Relaxed structures from a DFT study of Al(CH3CH(CH2)CH3)2(iPr-amd) adsorbed on Al/Co-terminated CoAl(110)

They can include metastable forms and reference structures, such as a clean host or a free molecule. Learned potentials proposed many of the starting structures, and made any amorphous part.

A slab (Al57C16Co56H35N2), relaxed in rev-vdW-DF2 with the first 56 atoms held:
166
Lattice="13.9062 0 0 -4.6354 11.472 0 0 0 27.5" pbc="T T F"
Al 0 0 6
Al 6.953 0 6
Co 4.635 0.819 6
Co 11.589 0.819 6
Al 2.318 1.639 6
Al 9.271 1.639 6
Co 0 2.458 6
Co 6.953 2.458 6
Al 4.635 3.278 6
Al 11.589 3.278 6
Co 2.318 4.097 6
Co 9.271 4.097 6
Al 0 4.917 6
Al 6.953 4.917 6
Co -2.318 5.736 6
Co 4.635 5.736 6
Al 2.318 6.555 6
Al 9.271 6.555 6
Co 0 7.375 6
Co 6.953 7.375 6
Al -2.318 8.194 6
Al 4.635 8.194 6
Co 2.318 9.014 6
Co 9.271 9.014 6
Al 0 9.833 6
Al 6.953 9.833 6
Co -2.318 10.653 6
Co 4.635 10.653 6
Al 3.477 0 8.007
Al 10.43 0 8.007
Co 1.159 0.819 8.007
Co 8.112 0.819 8.007
Al 5.794 1.639 8.007
Al 12.747 1.639 8.007
Co 3.477 2.458 8.007
Co 10.43 2.458 8.007
Al 1.159 3.278 8.007
Al 8.112 3.278 8.007
Co -1.159 4.097 8.007
Co 5.794 4.097 8.007
Al 3.477 4.917 8.007
Al 10.43 4.917 8.007
Co 1.159 5.736 8.007
Co 8.112 5.736 8.007
Al -1.159 6.555 8.007
Al 5.794 6.555 8.007
Co 3.477 7.375 8.007
Co 10.43 7.375 8.007
Al 1.159 8.194 8.007
Al 8.112 8.194 8.007
Co -1.159 9.014 8.007
Co 5.794 9.014 8.007
Al -3.477 9.833 8.007
Al 3.477 9.833 8.007
Co 1.159 10.653 8.007
Co 8.112 10.653 8.007
Al 6.975 0.009 10.042
Co 4.642 0.819 9.99
Co 11.577 0.838 9.993
Al 2.317 1.641 10.006
Co 6.974 2.439 10.017
Co -0.014 2.471 9.992
Al 4.63 3.281 10.012
Al 11.572 3.273 10.041
Co 2.313 4.101 9.985
Co 9.279 4.074 10.006
Al -0.003 4.919 10.021
Al 6.947 4.923 10.005
Co -2.314 5.725 9.995
Co 4.629 5.733 9.989
Al 2.315 6.557 9.999
Al 9.267 6.563 10.012
Co -0.004 7.375 9.976
Co 6.954 7.374 9.987
Al -2.322 8.199 10.002
Al 4.636 8.188 10.014
Co 2.321 9.034 10.012
Co 9.274 9.014 9.99
Al -0.012 9.831 9.998
Al 6.962 9.829 9.995
Co -2.319 10.656 9.991
Co 4.623 10.659 10.034
Al -4.629 11.465 10.006
Al 9.275 1.635 10.107
Co 1.159 0.832 11.934
Co 3.457 2.469 11.936
Co 5.781 4.123 11.933
Co 1.171 5.75 11.929
Co 8.084 5.755 11.932
Co 3.446 7.362 11.929
Co 10.438 7.406 11.933
Co -1.183 9.022 11.928
Co 5.828 9.026 11.916
Co 8.113 10.636 11.924
Co 1.097 10.69 11.905
Al 10.479 0.002 12.034
Al 12.784 1.581 12.033
Al 8.089 3.319 12.046
Co -1.185 4.102 11.981
Al 3.442 0.017 12.114
Al 5.749 1.688 12.074
Al 1.167 3.281 12.076
Al 3.468 4.92 12.133
Al 10.379 4.987 12.06
Al -1.161 6.588 12.074
Al 5.774 6.581 12.106
Al 1.137 8.19 12.061
Al 8.123 8.194 12.139
Al -3.486 9.851 12.145
Co 8.069 0.817 12.221
Co 10.503 2.539 12.231
Al 3.503 9.778 12.165
H -0.951 4.344 13.666
H 1.211 10.677 13.705
N 3.319 10.844 13.875
C 11.505 2.615 14.104
H 12.135 1.706 14.22
Al 9.146 1.947 14.185
H 6.037 3.694 14.475
C -1.518 3.817 14.524
H 5.628 9.042 14.54
H 8.173 4.954 14.598
C 1.966 10.707 14.552
H 10.688 5.21 14.667
H 6.358 1.381 14.83
H 1.945 8.518 14.766
C 4.366 10.685 14.817
H 0.247 2.584 14.931
H 3.987 8.562 14.938
H 7.58 10.938 14.944
H 10.872 2.526 15.021
N 9.648 0.28 15.196
C 11.603 4.929 15.214
C 4.759 9.289 15.193
H 5.785 5.261 15.262
H -1.692 5.84 15.319
C 1.713 9.426 15.345
C 6.228 0.445 15.393
C -0.369 3.351 15.427
C 6.293 4.289 15.372
C 7.802 4.468 15.529
H 0.641 9.393 15.592
H 5.171 0.374 15.693
C 8.515 3.112 15.721
H 0.285 4.194 15.7
C 7.276 10.875 16.002
H 11.304 4.601 16.223
H 5.07 9.173 16.237
H 7.134 9.815 16.248
C 10.673 0.262 16.284
H 6.84 0.496 16.307
H 11.028 1.3 16.327
H 9.431 3.283 16.32
H 5.866 3.775 16.251
H 2.278 9.403 16.29
H 7.885 2.473 16.367
H -0.778 2.917 16.357
H 7.587 6.404 16.519
H 8.111 11.248 16.614
C 8.087 5.435 16.684
H 9.165 5.628 16.794
C 10.028 0.001 17.65
H 7.719 5.02 17.638
H 9.207 0.709 17.829
H 5.001 10.453 17.753
H 10.784 0.148 18.435

A slab (Al57C16Co56H35N2), relaxed in rev-vdW-DF2 with the first 56 atoms held:
166
Lattice="13.9062 0 0 -4.6354 11.472 0 0 0 27.5" pbc="T T F"
Al 0 0 6
Al 6.953 0 6
Co 4.635 0.819 6
Co 11.589 0.819 6
Al 2.318 1.639 6
Al 9.271 1.639 6
Co 0 2.458 6
Co 6.953 2.458 6
Al 4.635 3.278 6
Al 11.589 3.278 6
Co 2.318 4.097 6
Co 9.271 4.097 6
Al 0 4.917 6
Al 6.953 4.917 6
Co -2.318 5.736 6
Co 4.635 5.736 6
Al 2.318 6.555 6
Al 9.271 6.555 6
Co 0 7.375 6
Co 6.953 7.375 6
Al -2.318 8.194 6
Al 4.635 8.194 6
Co 2.318 9.014 6
Co 9.271 9.014 6
Al 0 9.833 6
Al 6.953 9.833 6
Co -2.318 10.653 6
Co 4.635 10.653 6
Al 3.477 0 8.007
Al 10.43 0 8.007
Co 1.159 0.819 8.007
Co 8.112 0.819 8.007
Al 5.794 1.639 8.007
Al 12.747 1.639 8.007
Co 3.477 2.458 8.007
Co 10.43 2.458 8.007
Al 1.159 3.278 8.007
Al 8.112 3.278 8.007
Co -1.159 4.097 8.007
Co 5.794 4.097 8.007
Al 3.477 4.917 8.007
Al 10.43 4.917 8.007
Co 1.159 5.736 8.007
Co 8.112 5.736 8.007
Al -1.159 6.555 8.007
Al 5.794 6.555 8.007
Co 3.477 7.375 8.007
Co 10.43 7.375 8.007
Al 1.159 8.194 8.007
Al 8.112 8.194 8.007
Co -1.159 9.014 8.007
Co 5.794 9.014 8.007
Al -3.477 9.833 8.007
Al 3.477 9.833 8.007
Co 1.159 10.653 8.007
Co 8.112 10.653 8.007
Co 4.634 0.82 9.988
Co 11.581 0.825 9.997
Al 2.32 1.641 10.014
Al 9.272 1.639 10.038
Co -0.002 2.467 9.993
Co 6.955 2.457 9.986
Al 4.634 3.279 10.016
Al 11.586 3.276 10.032
Co 2.318 4.099 9.992
Co 9.271 4.087 9.997
Al 0.005 4.92 10.027
Al 6.948 4.916 10.014
Co -2.309 5.733 9.991
Co 4.634 5.734 9.994
Al 2.318 6.556 10.014
Al 9.268 6.56 10.014
Co 0.001 7.376 9.992
Co 6.951 7.373 9.996
Al -2.316 8.199 10.013
Al 4.633 8.192 10.018
Co 2.317 9.012 9.991
Co 9.272 9.014 9.995
Al 0 9.834 10.018
Al 6.952 9.828 10.012
Co -2.316 10.655 9.996
Co 4.633 10.652 9.989
Al -4.632 11.469 10.015
Al 2.317 11.47 10.01
Co 1.171 0.824 11.94
Co 8.09 0.802 11.943
Co 3.476 2.457 11.941
Co 5.792 4.098 11.945
Co 1.175 5.749 11.945
Co 8.099 5.732 11.94
Co 3.469 7.369 11.943
Co 10.438 7.391 11.936
Co -1.162 9.018 11.942
Co 5.795 9.01 11.941
Co 8.104 10.643 11.935
Co 1.162 10.656 11.938
Co 10.436 2.474 12.023
Co -1.159 4.095 11.974
Al 10.411 4.957 12.045
Al 3.482 0 12.134
Al 5.785 1.641 12.095
Al 12.775 1.605 12.061
Al 1.172 3.284 12.116
Al 8.092 3.269 12.105
Al 3.481 4.914 12.14
Al -1.148 6.569 12.112
Al 5.784 6.556 12.131
Al 1.158 8.204 12.139
Al 8.114 8.19 12.132
Al -3.479 9.843 12.138
Al 3.472 9.819 12.124
Al 5.783 11.458 12.089
H -1.39 3.865 13.843
H 10.245 2.865 13.95
H 11.403 1.606 14.586
H 8.368 5.314 14.713
C 10.985 2.61 14.783
C 12.1 3.645 14.901
H 6.313 3.975 14.926
H 10.784 5.396 14.854
H 5.79 10.723 14.947
H 6.048 0.265 14.982
H 5.483 1.961 15.034
H 3.296 10.533 15.013
H -0.215 2.187 15.216
C 11.629 4.994 15.436
H -1.466 5.739 15.4
C 6.069 1.197 15.564
C 7.786 5.349 15.65
H 7.136 6.236 15.602
C -0.613 3.102 15.683
H 0.198 3.846 15.727
C 7.475 1.653 15.795
C 6.957 4.082 15.827
H 5.28 9.227 15.754
C 5.272 10.324 15.833
N 7.861 2.937 15.899
C 3.842 10.85 15.928
N 8.524 0.834 15.966
Al 9.674 2.35 16.302
H 5.574 1.007 16.531
H 11.301 4.901 16.485
H 8.484 5.478 16.495
H -0.908 2.855 16.716
H 5.846 10.611 16.73
H 5.372 5.055 16.95
C 6.055 4.199 17.061
H 3.123 9.148 17.067
C 3.136 10.245 17.147
H 5.444 3.298 17.212
H 2.096 10.588 17.235
H 6.662 4.355 17.966
H 11.178 3.325 18.133
H 3.668 10.521 18.07
C 10.342 2.601 18.155
H 10.809 1.646 18.476
H 7.69 1.77 18.549
H 8.838 3.968 18.89
C 9.337 3.042 19.237
C 8.253 1.987 19.468
H 8.708 1.043 19.811
H 7.535 2.312 20.237
H 10.802 4.155 20.418
C 10.043 3.37 20.557
H 10.555 2.476 20.95
H 9.331 3.716 21.324

A slab (Al57C16Co56H35N2), relaxed in rev-vdW-DF2 with the first 56 atoms held:
166
Lattice="13.9062 0 0 -4.6354 11.472 0 0 0 27.5" pbc="T T F"
Al 0 0 6
Al 6.953 0 6
Co 4.635 0.819 6
Co 11.589 0.819 6
Al 2.318 1.639 6
Al 9.271 1.639 6
Co 0 2.458 6
Co 6.953 2.458 6
Al 4.635 3.278 6
Al 11.589 3.278 6
Co 2.318 4.097 6
Co 9.271 4.097 6
Al 0 4.917 6
Al 6.953 4.917 6
Co -2.318 5.736 6
Co 4.635 5.736 6
Al 2.318 6.555 6
Al 9.271 6.555 6
Co 0 7.375 6
Co 6.953 7.375 6
Al -2.318 8.194 6
Al 4.635 8.194 6
Co 2.318 9.014 6
Co 9.271 9.014 6
Al 0 9.833 6
Al 6.953 9.833 6
Co -2.318 10.653 6
Co 4.635 10.653 6
Al 3.477 0 8.007
Al 10.43 0 8.007
Co 1.159 0.819 8.007
Co 8.112 0.819 8.007
Al 5.794 1.639 8.007
Al 12.747 1.639 8.007
Co 3.477 2.458 8.007
Co 10.43 2.458 8.007
Al 1.159 3.278 8.007
Al 8.112 3.278 8.007
Co -1.159 4.097 8.007
Co 5.794 4.097 8.007
Al 3.477 4.917 8.007
Al 10.43 4.917 8.007
Co 1.159 5.736 8.007
Co 8.112 5.736 8.007
Al -1.159 6.555 8.007
Al 5.794 6.555 8.007
Co 3.477 7.375 8.007
Co 10.43 7.375 8.007
Al 1.159 8.194 8.007
Al 8.112 8.194 8.007
Co -1.159 9.014 8.007
Co 5.794 9.014 8.007
Al -3.477 9.833 8.007
Al 3.477 9.833 8.007
Co 1.159 10.653 8.007
Co 8.112 10.653 8.007
Al 0.005 0 10.014
Co 4.635 0.818 9.992
Co 11.588 0.824 9.997
Al 2.319 1.638 10.015
Al 9.273 1.639 10.027
Co 0 2.459 9.985
Co 6.955 2.451 9.994
Al 4.633 3.277 10.013
Al 11.589 3.278 10.03
Co 2.319 4.098 9.989
Co 9.279 4.094 9.995
Al 0 4.919 10.011
Al 6.95 4.92 10.015
Co -2.318 5.736 9.992
Co 4.634 5.735 9.996
Al 2.317 6.556 10.018
Al 9.272 6.559 10.014
Co -0.001 7.376 9.993
Co 6.952 7.375 9.996
Al -2.317 8.195 10.018
Al 4.634 8.191 10.015
Co 2.317 9.014 9.993
Co 9.272 9.015 9.995
Al -0.001 9.832 10.015
Al 6.955 9.829 10.015
Co -2.316 10.655 9.994
Co 4.626 10.656 9.994
Al 2.312 11.47 10.025
Co 1.165 0.821 11.944
Co 3.475 2.461 11.941
Co -1.143 4.109 11.942
Co 5.783 4.095 11.937
Co 1.153 5.734 11.938
Co 8.117 5.748 11.937
Co 3.477 7.373 11.942
Co 10.427 7.378 11.941
Co -1.155 9.018 11.943
Co 5.787 9.006 11.94
Co 1.143 10.641 11.943
Co 8.121 10.658 11.938
Co 8.105 0.825 11.973
Co 10.425 2.457 11.988
Al 3.473 0.002 12.138
Al 5.778 1.637 12.111
Al 12.768 1.648 12.101
Al 1.166 3.278 12.098
Al 8.094 3.308 12.068
Al 3.47 4.918 12.134
Al 10.438 4.925 12.115
Al -1.16 6.565 12.133
Al 5.795 6.551 12.137
Al 1.157 8.187 12.138
Al 8.11 8.201 12.133
Al -3.469 9.832 12.125
Al 3.468 9.823 12.116
Al 5.808 11.44 12.065
H 8.262 1.016 13.852
H 10.369 2.295 14.093
H 10.681 0.563 14.505
C 10.146 1.474 14.847
H 8.281 10.917 14.786
H 0.855 1.104 14.858
C 8.655 1.202 14.929
H 8.085 3.318 14.899
H 0.506 4.786 14.99
H 10.006 5.03 15.016
H 1.377 3.23 15.067
H -1.489 5.669 15.183
H 4.255 10.535 15.288
H 6.777 2.217 15.395
C 7.863 2.393 15.458
H 9.754 10.206 15.484
C 0.672 3.884 15.596
C 8.968 10.958 15.649
H 2.617 11.161 15.616
C 3.692 11.394 15.688
C 0.309 0.875 15.802
C -0.62 3.18 15.875
C 10.409 5.505 15.924
H 10.207 6.584 15.855
N 13.14 1.846 15.975
N 12.114 3.795 16.079
C -2.002 5.236 16.068
Al 11.262 2.085 16.412
H 8.119 2.575 16.516
H 1.144 4.191 16.543
H 8.411 10.678 16.558
H 8.585 0.029 16.753
H 2.116 0.165 16.781
H 9.862 5.105 16.794
C 1.313 0.895 16.96
H 1.778 1.883 17.085
C -1.451 5.912 17.329
H -1.631 6.997 17.291
H -0.37 5.753 17.44
H 6.299 10.633 17.416
H 0.809 0.633 17.904
H -1.951 5.508 18.224
C 10.751 1.794 18.308
H 9.652 1.739 18.43
C 6.189 10.734 18.508
H 5.113 10.66 18.737
H 12.476 0.596 18.823
H 11.056 2.721 18.832
C 11.388 0.588 19.027
H 6.69 9.872 18.977
C 11.208 0.675 20.546
H 10.136 0.673 20.805
H 11.646 1.602 20.945
H 7.046 11.296 21.062
